Relaxed structures: amorphous SiO2/HfO2 with an oxide layer of 75% Li and 25% Bi

Each slab has the added oxide between SiO2 below and HfO2 above. Learned potentials melted, quenched and relaxed it. DFT then relaxed only its middle, for up to 12 steps.

A slab (Bi2Hf24Li6O102Si24), relaxed in r2SCAN:
158
Lattice="10.5 0 0 0 10.5 0 0 0 28" pbc="T T F"
O 8.869 8.301 5.482
O 10.175 5.834 5.603
O 0.759 0.532 5.739
O 6.502 7.397 5.729
O 6.655 10.052 5.732
O 0.396 3.266 5.785
O 6.299 2.237 5.868
O 8.28 4 5.883
O 0.887 8.255 6.043
Si 7.415 8.677 6.126
Si 10.03 7.358 6.17
Si 9.808 4.388 6.277
O 5.803 4.938 6.281
Si 6.811 3.659 6.475
Si 0.844 1.93 6.59
Si 6.358 0.833 6.713
Si 0.954 9.727 6.725
Si 6.037 6.415 6.924
O 2.39 1.992 7.153
O 4.859 0.7 7.429
O 2.43 9.941 7.393
O 7.738 0.859 7.612
O 4.779 7.23 7.566
O 9.678 7.114 7.733
O 10.159 9.803 7.747
O 10.222 1.77 7.789
O 7.6 8.695 7.768
Si 3.263 0.778 7.863
O 9.866 4.404 7.892
O 6.827 3.411 8.071
O 7.197 6.24 8.083
Si 9.21 0.554 8.258
Si 8.287 7.394 8.501
O 2.878 5.903 8.633
O 4.265 3.652 8.89
Si 3.914 7.117 8.909
Si 5.808 3.379 9.28
O 3.201 0.955 9.446
O 1.524 3.838 9.402
Si 10.442 4.307 9.387
Si 2.99 4.5 9.462
O 3.078 8.344 9.538
O 8.992 0.352 9.847
O 5.917 1.958 10.002
O 10.378 5.713 10.134
O 5.047 6.806 10.142
O 8.529 7.538 10.088
O 9.456 3.3 10.213
O 6.231 4.523 10.313
O 0.624 8.113 10.586
Si 9.957 7.061 10.945
Si 2.942 0.83 11.024
O 3.602 4.852 10.967
Si 2.189 8.397 10.973
Si 5.14 5.459 11.056
Li 7.25 8.566 11.128
Si 8.563 0.267 11.412
O 2.13 10.002 11.384
O 6.913 0.246 11.54
Si 5.814 1.427 11.512
O 2.269 2.189 11.547
O 4.396 0.712 11.784
Si 9.337 3.136 11.823
O 2.794 7.476 12.093
O 8.843 9.355 12.081
O 9.092 1.58 12.179
O 0.269 3.608 12.401
O 8.163 4.053 12.498
O 9.632 6.752 12.459
O 5.999 2.625 12.593
O 5.745 5.364 12.57
Li 2.762 5.767 12.724
Si 1.717 2.978 12.896
Si 6.641 4.051 13.144
Li 9.95 5.18 13.394
O 2.637 4.101 13.505
O 1.591 1.766 13.997
Bi 8.455 8.432 14.106
Li 1.144 10.316 14.216
Li 4.548 8.729 14.489
Bi 3.802 1.454 14.581
O 6.571 4.11 14.739
O 6.458 9.319 14.658
O 9.88 9.761 14.802
O 3.005 9.974 14.783
O 9.951 4.105 14.858
Li 0.36 2.457 15.265
O 3.569 2.667 16.311
O 4.541 8.316 16.429
O 4.728 0.427 16.543
O 8.136 5.92 16.495
O 8.248 8.503 16.533
O 8.032 0.506 16.646
O 1.133 0.556 16.594
Hf 9.899 4.736 16.609
O 1.251 5.801 16.619
O 1.118 8.534 16.61
Hf 6.595 4.582 16.739
O 4.613 5.38 16.733
Hf 6.4 9.602 16.651
Hf 2.86 9.571 16.81
Hf 9.905 9.797 16.85
O 0.838 3.303 17.073
Hf 2.742 4.418 17.087
O 8.45 3.461 17.298
O 6.11 2.93 17.79
Hf 4.518 1.772 18.095
Hf 7.9 1.756 18.146
Hf 4.639 7.026 18.069
Hf 8.175 7.178 18.145
Hf 1.27 1.746 18.19
Hf 1.117 7.173 18.155
O 6.357 8.221 18.209
O 2.929 8.192 18.366
O 9.884 8.393 18.419
O 2.882 0.41 18.523
O 9.856 0.814 18.523
O 6.46 5.714 18.549
O 6.281 0.505 18.617
O 2.918 3.042 18.612
O 2.855 5.724 18.643
O 9.882 5.817 18.583
O 1.109 1.663 20.259
O 4.612 1.658 20.258
O 8.117 1.662 20.263
O 1.113 6.914 20.271
O 4.614 6.909 20.268
O 8.12 6.911 20.267
O 1.116 4.386 20.467
O 4.612 4.382 20.457
O 8.117 4.385 20.462
O 1.116 9.633 20.459
O 4.617 9.631 20.453
O 8.121 9.634 20.456
Hf 2.867 0.248 20.738
Hf 6.368 0.249 20.742
Hf 9.868 0.253 20.745
Hf 6.365 5.5 20.748
Hf 2.865 5.5 20.754
Hf 9.867 5.503 20.755
Hf 1.114 2.911 21.849
Hf 4.613 2.911 21.844
Hf 8.115 2.913 21.849
Hf 4.618 8.165 21.849
Hf 8.119 8.165 21.849
Hf 1.117 8.167 21.854
O 2.862 1.618 22.21
O 6.364 1.618 22.215
O 9.864 1.62 22.219
O 2.867 6.872 22.225
O 6.37 6.869 22.219
O 9.866 6.873 22.229
O 2.866 4.059 22.282
O 6.361 4.06 22.272
O 9.864 4.062 22.281
O 2.87 9.314 22.272
O 6.368 9.312 22.27
O 9.868 9.316 22.277

A slab (Bi2Hf24Li6O102Si24), relaxed in r2SCAN:
158
Lattice="10.5 0 0 0 10.5 0 0 0 28" pbc="T T F"
O 4.819 0.511 5.254
O 2.461 5.691 5.417
O 5.513 8.206 5.406
O 1.726 8.403 5.521
O 7.354 10.024 5.521
O 10.147 10.12 5.494
O 2.208 0.648 5.582
O 3.628 3.132 5.608
O 5.112 5.533 5.594
O 7.657 6.452 5.559
O 10.402 6.494 5.788
Si 5.764 9.775 5.849
Si 3.611 1.467 5.93
Si 3.704 4.766 6.02
Si 6.106 6.777 5.997
Si 1.202 9.896 6
Si 1.471 6.856 6.055
Si 8.765 9.824 6.338
Si 8.962 6.721 6.529
O 8.879 8.307 6.934
O 8.666 0.412 7.528
O 3.866 1.414 7.531
O 5.441 9.821 7.456
O 3.632 4.993 7.641
O 6.324 6.992 7.603
O 1.096 9.805 7.605
O 8.414 3.063 7.676
O 1.766 6.825 7.664
O 8.94 5.704 7.809
Si 5.03 0.634 8.348
Si 7.987 1.631 8.325
O 6.371 1.542 8.398
Si 3.048 6.274 8.486
Si 8.961 4.293 8.606
O 4.09 7.516 8.684
O 0.598 1.366 8.918
Li 10.435 7.77 8.949
O 0.04 3.918 8.966
Si 5.6 7.082 9.036
Si 0.852 10.288 9.159
O 5.519 5.532 9.436
O 7.805 4.341 9.742
O 10.174 9.39 9.734
O 4.662 0.178 9.783
Si 0.83 2.716 9.763
O 2.447 2.917 9.805
O 8.47 1.594 9.903
O 2.635 5.827 9.999
O 6.151 8.063 10.193
O 2.149 10.104 10.16
Si 6.299 4.488 10.391
O 5.181 3.25 10.511
Li 8.658 10.107 10.567
Si 3.537 10.452 10.9
Si 3.624 2.888 10.96
O 0.074 2.531 11.189
Si 8.986 2.162 11.43
Si 2.792 5.569 11.633
O 3.505 1.402 11.654
O 6.513 5.333 11.712
Si 5.75 8.711 11.671
O 4.177 9.223 11.747
O 6.725 10 11.795
O 3.097 3.998 11.984
O 8.883 0.72 12.229
O 8.156 3.251 12.193
O 1.393 6.004 12.25
O 4.095 6.271 12.283
O 6.075 7.649 12.844
Si 5.628 6.058 12.868
Si 7.484 0.291 13.066
O 6.734 1.56 13.633
O 9.809 6.871 13.73
Si 0.826 6.258 13.794
Bi 9.973 8.982 13.889
O 5.971 5.125 14.109
O 7.879 9.655 14.125
Hf 7.295 3.463 14.236
O 1.709 7.596 14.25
O 0.927 4.913 14.648
O 4.114 10.484 14.791
Bi 2.983 1.766 14.944
O 9.046 3.541 15.095
O 1.49 0.203 15.204
Hf 2.849 8.955 15.201
Li 5.933 9.337 15.244
O 4.47 7.947 15.6
O 10.085 8.956 15.911
O 6.482 3.015 15.969
Hf 0.134 4.012 16.358
Li 8.19 2.818 16.737
O 1.286 2.341 16.765
O 3.918 2.369 16.764
O 6.574 5.597 17.034
O 1.983 8.869 16.998
O 6.493 8.942 17.033
Hf 0.203 0.31 17.068
O 4.005 5.494 17.06
O 1.036 5.758 17.115
O 9.162 1.356 17.212
Hf 5.359 7.207 17.255
Hf 5.28 3.917 17.361
Hf 0.194 7.624 17.462
Li 5.652 0.245 17.734
O 9.183 4.253 17.692
O 8.921 7.051 17.971
O 9.816 9.393 18.299
O 3.948 0.362 18.488
Hf 2.699 2.176 18.5
Hf 7.867 5.426 18.578
Hf 2.59 5.502 18.558
O 3.947 7.535 18.621
Hf 7.824 8.995 18.575
Hf 2.929 9.248 18.745
O 1.392 0.425 18.859
Li 8.176 1.632 18.928
O 3.893 3.779 18.89
O 1.412 3.833 19
O 6.598 3.82 18.954
O 6.916 0.203 19.064
O 6.649 7.285 19.08
O 1.379 7.36 19.089
O 2.588 2.048 20.695
O 7.84 2.049 20.713
O 2.583 5.547 20.695
O 7.836 5.552 20.712
O 2.589 9.061 20.696
O 7.844 9.058 20.713
O 0.058 2.048 20.9
O 5.315 2.051 20.905
O 0.055 5.547 20.896
O 5.31 5.552 20.899
O 0.061 9.05 20.901
O 5.316 9.053 20.904
Hf 1.176 0.3 21.182
Hf 6.43 0.302 21.199
Hf 1.172 3.798 21.179
Hf 6.426 3.801 21.195
Hf 1.17 7.299 21.178
Hf 6.425 7.301 21.196
Hf 3.835 2.05 22.286
Hf 9.092 2.046 22.296
Hf 3.834 5.55 22.283
Hf 9.09 5.546 22.295
Hf 9.095 9.048 22.296
Hf 3.838 9.053 22.284
O 2.541 7.302 22.647
O 2.544 0.305 22.657
O 4.984 0.3 22.718
O 7.799 0.301 22.675
O 10.242 0.297 22.716
O 2.541 3.802 22.652
O 4.981 3.803 22.713
O 7.794 3.8 22.669
O 10.237 3.797 22.714
O 4.98 7.301 22.715
O 7.795 7.301 22.669
O 10.238 7.295 22.711

A slab (Bi2Hf24Li6O102Si24), relaxed in r2SCAN:
158
Lattice="10.5 0 0 0 10.5 0 0 0 28" pbc="T T F"
O 3.032 5.545 5.32
O 3.666 2.724 5.397
O 1.016 7.548 5.355
O 10.329 9.98 5.545
O 8.821 7.913 5.621
O 6.169 8.656 5.745
O 4.324 0.111 5.781
O 1.853 0.997 5.928
O 9.912 2.078 6.041
O 6.963 6.157 5.985
Si 2.386 6.914 6.002
O 3.54 8.05 5.983
Si 10.304 8.427 6.023
Si 3.625 4.202 6.086
Si 3.38 1.358 6.248
Si 7.364 7.682 6.289
Si 4.714 9.126 6.326
Si 0.332 0.782 6.364
O 7.902 3.769 6.473
O 5.187 4.408 6.454
O 10.488 4.592 6.765
Si 6.7 4.818 6.831
Si 9.413 3.357 6.909
O 2.556 3.998 7.31
O 1.871 6.428 7.486
Si 1.29 4.928 7.722
O 10.494 8.426 7.654
O 3.558 1.579 7.855
O 7.48 7.823 7.888
O 4.841 9.188 7.927
O 0.295 0.471 7.967
O 6.757 5.049 8.442
O 9.469 2.91 8.469
Si 10.331 9.633 8.743
O 4.723 3.605 9.069
O 0.905 4.628 9.232
Si 4.087 2.13 9.261
O 8.811 9.634 9.294
Si 7.713 8.428 9.352
Si 5.041 9.851 9.42
O 5.24 0.972 9.571
Si 10.193 3.687 9.75
Si 5.732 4.713 9.653
O 4.853 6.082 9.729
O 2.472 7.218 10.012
O 6.431 9.206 9.988
O 0.809 9.286 9.955
O 2.879 2.116 10.304
O 8.121 7.222 10.319
O 9.21 4.776 10.489
O 3.909 9.532 10.535
Si 3.667 6.406 10.746
O 0.282 2.628 10.799
Si 1.29 8.009 10.794
O 6.294 4.239 11.072
O 0.084 7.007 11.105
Si 9.131 6.288 11.179
O 3.015 5.093 11.386
Si 1.709 2.01 11.452
Li 6.978 0.01 11.775
O 4.296 7.354 11.919
Si 3.605 8.838 11.981
O 1.485 0.613 12.081
O 2.01 8.539 12.17
Bi 7.721 3.442 12.455
O 2.174 3.047 12.63
O 8.661 6.144 12.695
Si 2.549 4.58 12.839
O 7.377 1.394 13.028
O 7.035 9.26 13.161
O 4.323 9.557 13.232
Li 0.723 10.423 13.495
O 1.273 5.324 13.57
Li 9.954 5.424 13.802
Li 8.082 7.744 13.771
O 3.669 4.967 13.956
Si 5.684 9.077 14.034
O 6.697 4.155 14.219
Li 5.406 5.697 14.387
O 9.887 0.893 14.514
Hf 7.936 0.311 14.722
O 9.249 3.982 14.758
O 5.651 7.747 14.938
O 8.792 8.928 15.189
O 5.886 10.266 15.17
Hf 2.306 5.726 15.317
Li 4.288 0.883 15.446
O 1.83 2.503 15.449
Si 7.733 3.795 15.428
Hf 10.398 2.458 15.546
O 2.242 7.623 15.485
O 7.814 2.209 15.84
O 0.985 4.772 16.584
O 7.557 4.784 16.669
O 3.684 4.965 16.664
O 4.258 2.12 16.831
O 3.952 9.996 16.805
Hf 5.855 8.954 16.978
O 0.675 9.52 17.002
O 7.655 10.315 16.973
Hf 2.672 3.155 17.124
Hf 9.159 8.789 17.15
Hf 2.544 8.578 17.216
O 10.339 1.898 17.419
O 4.46 7.573 17.571
O 7.336 7.681 17.607
O 9.716 6.932 17.795
Hf 7.733 5.817 18.34
Bi 7.725 1.501 18.444
Hf 0.576 5.606 18.413
Hf 4.022 5.865 18.449
O 2.108 6.964 18.351
Hf 0.732 0.454 18.487
Hf 4.237 0.819 18.462
O 2.349 1.775 18.552
O 5.682 9.784 18.822
O 5.801 1.978 18.891
O 2.401 4.481 18.909
O 9.328 4.612 18.943
O 5.874 5.123 18.856
O 9.455 9.922 18.916
O 2.42 9.779 18.954
O 0.609 0.547 20.574
O 4.116 0.549 20.569
O 7.619 0.543 20.578
O 0.605 5.795 20.575
O 4.114 5.794 20.571
O 7.611 5.793 20.574
O 0.609 3.27 20.763
O 4.112 3.273 20.764
O 7.61 3.266 20.764
O 0.613 8.522 20.766
O 4.117 8.524 20.754
O 7.619 8.519 20.766
Hf 2.36 4.39 21.056
Hf 5.863 4.391 21.058
Hf 9.358 4.389 21.056
Hf 2.366 9.642 21.052
Hf 5.87 9.642 21.053
Hf 9.366 9.642 21.064
Hf 4.113 7.059 22.148
Hf 0.612 1.806 22.155
Hf 4.113 1.807 22.153
Hf 7.612 1.805 22.159
Hf 0.61 7.056 22.155
Hf 7.612 7.054 22.156
O 2.368 0.518 22.52
O 5.864 0.518 22.522
O 9.367 0.517 22.535
O 2.361 5.77 22.52
O 5.863 5.768 22.527
O 9.36 5.765 22.527
O 2.361 2.958 22.583
O 5.861 2.959 22.588
O 9.36 2.957 22.584
O 2.367 8.209 22.577
O 5.861 8.21 22.578
O 9.363 8.207 22.591

A slab (Bi2Hf24Li6O102Si24), relaxed in r2SCAN:
158
Lattice="10.5 0 0 0 10.5 0 0 0 28" pbc="T T F"
O 9.397 2.346 5.24
O 8.346 4.826 5.247
O 0.727 4.237 5.274
Si 9.644 3.925 5.642
O 1.41 1.772 5.71
O 10.32 10.194 5.731
O 3.377 3.662 5.917
O 6.551 6.678 5.853
Si 10.37 1.303 6.026
Si 1.814 3.294 6.12
O 2.364 9.515 6.235
Si 7.235 5.285 6.364
O 6.019 4.172 6.508
O 4.699 8.564 6.459
Si 0.819 9.331 6.686
O 4.219 6.012 6.778
Si 5.361 7.169 6.846
Si 4.443 4.417 6.901
O 0.429 7.787 7.014
O 9.6 4.135 7.229
Si 3.451 9.07 7.363
O 9.992 1.498 7.607
O 1.483 3.366 7.718
O 7.773 5.666 7.873
O 2.749 7.837 8.201
O 0.869 9.965 8.186
Si 0.24 4.218 8.347
O 4.112 3.984 8.426
Si 1.226 7.245 8.363
O 5.928 7.349 8.373
O 4.053 10.207 8.366
O 0.948 5.666 8.459
Si 10.428 0.563 8.861
Si 7.207 6.628 9.062
O 9.029 0.038 9.49
O 8.255 7.751 9.636
O 6.361 0.259 9.695
O 10.311 3.524 9.714
O 0.624 7.563 9.818
Si 4.85 10.164 9.78
O 0.878 1.26 9.981
Si 3.63 4.461 9.952
O 2.112 4.014 10.253
O 6.723 5.766 10.36
O 3.73 6.087 10.36
Si 7.782 0.34 10.486
O 4.762 8.683 10.463
O 3.953 0.734 10.589
Si 1.042 2.807 10.712
O 4.495 3.459 10.951
Li 2.085 0.206 11.113
Si 3.798 7.552 11.16
Si 8.606 8.273 11.162
O 8.089 1.713 11.263
O 2.375 8.418 11.332
Si 0.849 7.807 11.399
Si 3.894 2.058 11.546
O 7.699 9.575 11.533
O 10.091 8.854 11.561
O 8.362 4.273 11.735
O 2.297 2.114 11.777
Si 7.435 5.568 11.819
O 0.034 2.815 12.018
Si 8.921 2.828 12.14
O 8.316 6.947 12.053
O 0.684 6.816 12.644
O 4.235 7.247 12.67
O 4.724 1.527 12.813
O 6.554 5.531 13.149
O 8.796 2.46 13.697
Li 4.897 4.864 13.958
O 6.091 8.489 14.101
Si 4.578 7.848 14.175
Li 7.555 9.616 14.184
Li 9.822 0.694 14.295
Si 4.649 2.139 14.321
O 3.477 3.277 14.276
O 1.25 0.727 14.491
O 5.998 2.953 14.55
O 8.778 8.104 14.488
Hf 10.374 6.833 14.552
Hf 7.178 6.824 14.69
O 3.417 8.86 14.675
Bi 1.426 2.898 14.772
O 8.978 5.559 14.961
O 4.988 6.497 15.026
O 8.164 0.474 15.324
O 1.412 5.686 15.257
O 4.446 0.926 15.375
Hf 7.749 2.589 15.412
Hf 2.7 10.484 15.69
O 7.383 4.332 16.402
O 2.356 2.046 16.495
O 9.608 2.297 16.614
O 7.155 6.946 16.741
O 10.291 7.145 16.749
Li 4.717 6.14 16.859
O 3.223 7.245 16.966
O 6.896 1.764 17.145
Hf 8.788 5.572 17.229
Hf 1.753 5.924 17.184
Hf 8.745 0.417 17.25
O 10.482 9.934 17.342
Li 5.375 0.581 17.387
O 2.749 10.004 17.586
O 0.15 4.685 17.654
O 3.068 4.489 17.761
O 5.322 9.294 17.984
Hf 3.037 2.605 18.311
Bi 6.412 3.46 18.369
Hf 6.701 7.994 18.448
Hf 10.142 8.33 18.417
O 8.225 9.318 18.35
Hf 10.067 2.945 18.505
Hf 3.517 8.42 18.464
O 8.414 4.182 18.724
O 4.758 1.749 18.844
O 8.6 6.862 18.9
O 1.439 7.266 18.886
O 8.709 1.508 18.99
O 1.315 1.942 18.99
O 5.031 6.895 18.965
O 3.21 2.909 20.585
O 6.71 2.911 20.586
O 10.204 2.913 20.587
O 3.209 8.161 20.597
O 6.71 8.163 20.599
O 10.202 8.164 20.6
O 3.211 0.382 20.783
O 6.712 0.383 20.786
O 10.21 0.384 20.786
O 3.212 5.635 20.789
O 6.713 5.636 20.791
O 10.212 5.637 20.793
Hf 1.461 1.498 21.068
Hf 4.963 1.497 21.069
Hf 8.46 1.5 21.071
Hf 4.963 6.749 21.082
Hf 1.461 6.75 21.082
Hf 8.461 6.753 21.086
Hf 3.212 4.16 22.171
Hf 6.712 4.16 22.174
Hf 10.211 4.161 22.174
Hf 3.211 9.416 22.178
Hf 6.711 9.415 22.18
Hf 10.21 9.417 22.181
O 1.46 2.867 22.539
O 4.961 2.866 22.54
O 8.46 2.868 22.546
O 1.462 0.063 22.599
O 4.96 0.062 22.6
O 8.461 0.064 22.602
O 1.465 5.308 22.605
O 4.962 5.307 22.604
O 8.463 5.309 22.606
O 1.458 8.121 22.553
O 4.96 8.12 22.554
O 8.458 8.121 22.561

A slab (Bi2Hf24Li6O102Si24), relaxed in r2SCAN:
158
Lattice="10.5 0 0 0 10.5 0 0 0 28" pbc="T T F"
O 9.19 0.723 5.31
O 6.332 1.3 5.29
O 3.861 0.31 5.453
O 1.359 10.039 5.536
O 3.289 8.157 5.717
O 3.444 5.372 5.869
Si 7.74 1.018 6.064
Si 4.929 1.329 6.144
Si 2.856 9.693 6.099
Si 10.483 0.13 6.182
O 4.402 2.863 6.224
Si 3.821 6.833 6.496
O 5.456 6.79 6.513
Si 3.469 4.04 6.819
O 7.414 4.981 6.783
O 7.447 10.14 6.846
O 1.947 3.514 6.869
O 8.003 7.577 6.879
O 9.841 3.925 7.017
O 0.426 1.409 7.052
O 7.867 2.301 7.051
O 9.927 9.384 7.055
Si 6.879 6.454 7.208
Si 0.567 2.962 7.443
Si 8.284 3.799 7.478
Si 8.409 9.022 7.484
O 5.157 0.792 7.677
O 3.045 9.826 7.729
O 3.082 6.84 7.974
O 3.98 4.497 8.324
O 5.314 8.679 8.497
Si 4.472 10.071 8.503
O 6.716 6.516 8.827
O 0.556 2.949 9.061
O 8.104 3.951 9.07
O 8.279 9.181 9.076
Si 3.445 5.795 9.191
Si 5.721 7.533 9.58
O 4.078 10.473 9.986
O 4.478 6.672 10.101
O 2.328 5.357 10.249
O 9.104 7.208 10.543
O 1.65 1.2 10.562
Si 0.579 2.441 10.552
Si 8.239 3.324 10.562
Si 8.165 8.531 10.584
O 4.069 2.417 10.745
O 9.462 2.225 10.842
O 6.593 8.095 10.827
Si 3.278 1 10.962
O 6.854 2.628 11.033
O 8.645 4.641 11.431
Si 5.335 3.056 11.612
O 1.141 3.482 11.634
Si 1.731 4.993 11.729
Si 9.371 6.078 11.701
O 5.427 4.616 11.787
O 0.451 5.972 11.891
O 8.512 9.459 11.89
Li 6.551 6.113 12.226
O 3.154 0.154 12.329
Bi 1.181 9.891 12.59
O 4.958 2.207 12.978
O 2.704 5.11 12.998
O 8.616 6.629 12.981
O 7.071 0.812 13.108
Li 4.624 5.41 13.191
Si 8.093 10.093 13.361
Li 8.078 2.648 13.727
O 1.8 8.278 13.66
O 6.039 6.802 13.929
O 9.434 0.252 14.012
Si 5.831 1.382 14.046
O 1.341 0.911 14.131
O 7.38 9.143 14.455
O 9.732 2.812 14.569
Hf 7.768 7.001 14.719
Si 10.419 1.35 14.795
O 6.581 2.496 14.921
O 4.759 4.678 14.922
O 5.149 0.228 14.953
Li 2.993 10.24 14.952
Bi 2.683 4.312 15.093
Li 4.563 6.905 15.086
O 0.202 5.433 15.289
Hf 1.122 7.321 15.3
O 9.713 8.115 15.324
O 7.744 5.155 15.604
O 2.841 6.276 15.765
Hf 9.474 4.144 16.234
O 1.994 9.046 16.159
Hf 6.02 3.955 16.266
Hf 6.221 9.517 16.314
O 0.104 1.303 16.388
O 4.787 8.176 16.536
O 7.531 7.774 16.737
O 4.325 2.996 16.965
O 7.808 2.99 17.042
O 8.109 10.352 17.148
Hf 9.477 8.821 17.201
O 0.58 7.265 17.391
O 0.609 3.785 17.511
O 5.727 5.514 17.74
Si 1.948 9.435 17.716
O 5.721 0.314 17.762
O 2.661 0.412 17.797
O 9.13 5.346 18.021
Hf 4.228 7.02 18.118
O 0.439 9.944 18.149
Hf 0.784 1.748 18.233
Hf 7.607 1.508 18.307
Hf 4.247 1.562 18.34
Hf 7.511 6.534 18.393
O 2.7 5.641 18.461
Hf 0.724 5.672 18.497
Li 3.744 4.181 18.583
O 2.693 8.385 18.729
O 9.441 2.163 18.918
O 5.958 2.599 18.947
O 2.504 2.675 18.938
O 5.911 7.819 18.941
O 9.028 7.909 18.896
O 0.673 1.381 20.504
O 4.169 1.382 20.506
O 7.672 1.381 20.506
O 0.673 6.632 20.509
O 4.17 6.631 20.51
O 7.669 6.633 20.509
O 0.67 3.903 20.697
O 4.171 3.904 20.702
O 7.671 3.904 20.7
O 0.67 9.153 20.7
O 4.174 9.156 20.699
O 7.67 9.153 20.703
Hf 2.42 2.786 20.99
Hf 5.92 2.787 20.99
Hf 9.421 2.785 20.99
Hf 2.422 8.036 20.993
Hf 5.92 8.035 20.996
Hf 9.421 8.036 20.994
Hf 0.671 0.12 22.086
Hf 4.172 0.12 22.087
Hf 7.671 0.119 22.088
Hf 0.671 5.369 22.088
Hf 4.17 5.37 22.091
Hf 7.671 5.37 22.089
O 2.42 1.41 22.462
O 5.922 1.404 22.457
O 9.421 1.405 22.459
O 2.418 4.218 22.517
O 5.922 4.214 22.519
O 9.421 4.216 22.517
O 2.421 6.66 22.465
O 5.918 6.655 22.465
O 9.421 6.656 22.463
O 2.422 9.47 22.516
O 5.92 9.464 22.524
O 9.422 9.466 22.52

A slab (Bi2Hf24Li6O102Si24), relaxed in r2SCAN:
158
Lattice="10.5 0 0 0 10.5 0 0 0 28" pbc="T T F"
O 3.067 4.83 5.255
O 4.667 7.1 5.323
O 5.625 4.54 5.375
O 2.52 8.545 5.45
O 5.421 1.825 5.635
O 1.335 2.779 5.664
O 0.708 10.421 5.707
Si 4.436 5.567 5.769
O 0.04 7.7 5.784
O 4.965 9.688 5.767
O 9.241 5.176 5.895
O 7.597 3.036 6.134
Si 4.02 8.399 6.059
O 3.071 0.876 6.156
Si 5.995 3.208 6.239
Si 1.106 8.886 6.167
Si 1.522 1.25 6.27
Si 2.011 4.146 6.297
Si 4.64 0.647 6.401
Si 10.241 6.297 6.562
O 1.077 5.396 6.75
Si 8.636 4.002 6.864
O 4.352 5.691 7.389
O 9.753 3.099 7.605
O 2.792 3.655 7.65
O 3.855 8.33 7.689
O 1.115 1.322 7.815
O 5.402 3.393 7.764
O 1.316 8.785 7.794
O 5.012 0.699 7.985
O 7.817 4.798 8.021
O 9.558 6.74 7.982
Si 4.153 4.334 8.248
Si 10.461 2.067 8.623
Si 2.661 8.774 8.711
Si 8.626 5.834 8.95
Si 4.363 0.663 9.456
O 9.533 1.074 9.45
O 3.268 9.975 9.54
O 7.654 7.016 9.583
Li 9.898 8.332 9.648
O 3.374 1.913 9.682
O 0.824 2.959 9.702
O 4.066 4.522 9.836
O 2.419 7.618 9.782
O 9.217 5.081 10.263
O 5.589 0.576 10.49
Si 1.989 2.128 10.51
Si 10.117 0.451 10.908
O 1.252 0.763 10.941
O 0.227 6.983 10.873
O 9.726 9.458 10.993
Si 7.131 7.339 11.111
Si 1.819 7.102 11.166
Si 3.389 4.413 11.326
O 6.644 8.844 11.33
O 2.378 5.641 11.451
Si 9.66 5.998 11.602
O 6.001 6.301 11.582
O 2.498 3.106 11.677
Li 9.522 3.438 11.806
Si 6.05 10.287 11.852
O 9.579 1.495 12.05
O 8.414 6.95 12.052
O 4.496 4.45 12.482
O 2.054 8.004 12.464
O 7.258 0.508 12.671
O 10.149 5.037 12.739
O 4.776 10.156 12.786
O 7.912 3.101 13.013
Si 5.3 5.78 12.964
Si 8.387 1.568 13.206
O 4.26 6.925 13.377
Si 2.878 7.627 13.833
O 6.247 5.38 14.186
Li 0.291 5.931 14.36
Bi 7.978 8.561 14.507
Hf 3.964 0.229 14.553
O 9.11 1.287 14.639
Bi 8.126 4.554 14.631
Li 0.666 0.751 14.704
O 2.445 1.371 14.681
O 2.054 6.519 14.707
O 3.032 8.926 14.714
O 5.242 1.81 14.954
O 9.273 6.948 14.962
Li 3.596 2.929 15.116
O 6.139 7.945 15.264
O 7.69 3.23 16.31
O 0.252 0.214 16.53
O 4.104 5.392 16.526
O 8.447 8.785 16.508
O 4.408 10.476 16.547
O 0.353 5.464 16.603
Li 2.038 1.563 16.677
Hf 2.232 6.468 16.727
Hf 9.266 1.635 16.816
O 7.518 5.929 16.829
Hf 5.625 6.863 16.82
O 7.426 0.624 16.853
Hf 5.648 1.626 16.872
O 0.55 2.76 16.858
O 3.68 2.636 17.137
Hf 9.413 7.004 17.088
O 0.878 7.897 17.228
O 3.655 7.747 17.392
O 6 8.343 18.13
Hf 0.31 4.166 18.179
Hf 4.154 4.207 18.203
Hf 7.521 4.316 18.162
Hf 4.147 9.497 18.242
Hf 0.417 9.624 18.167
Hf 7.601 9.598 18.212
O 5.908 3.1 18.287
O 9.095 3.042 18.416
O 2.242 5.197 18.507
O 2.294 10.406 18.626
O 5.712 0.322 18.73
O 9.299 0.41 18.653
O 5.725 5.588 18.663
O 9.29 5.566 18.675
O 9.251 8.32 18.661
O 0.522 4.356 20.342
O 4.02 4.354 20.344
O 7.519 4.355 20.342
O 0.521 9.606 20.34
O 4.02 9.604 20.341
O 7.521 9.605 20.339
O 0.522 1.633 20.535
O 4.022 1.632 20.536
O 7.521 1.631 20.535
O 0.522 6.882 20.536
O 4.021 6.88 20.539
O 7.522 6.881 20.535
Hf 2.271 0.519 20.825
Hf 5.771 0.519 20.824
Hf 9.272 0.519 20.824
Hf 2.271 5.768 20.827
Hf 5.771 5.768 20.827
Hf 9.272 5.768 20.826
Hf 0.522 3.104 21.925
Hf 4.022 3.103 21.926
Hf 7.521 3.103 21.925
Hf 0.522 8.355 21.925
Hf 4.022 8.354 21.926
Hf 7.522 8.354 21.923
O 2.272 1.957 22.35
O 5.771 1.958 22.349
O 9.271 1.957 22.349
O 2.269 4.399 22.302
O 5.771 4.4 22.301
O 9.271 4.397 22.298
O 5.773 7.209 22.349
O 2.269 9.649 22.299
O 5.772 9.649 22.298
O 9.27 9.648 22.296
O 2.271 7.207 22.351
O 9.272 7.207 22.35
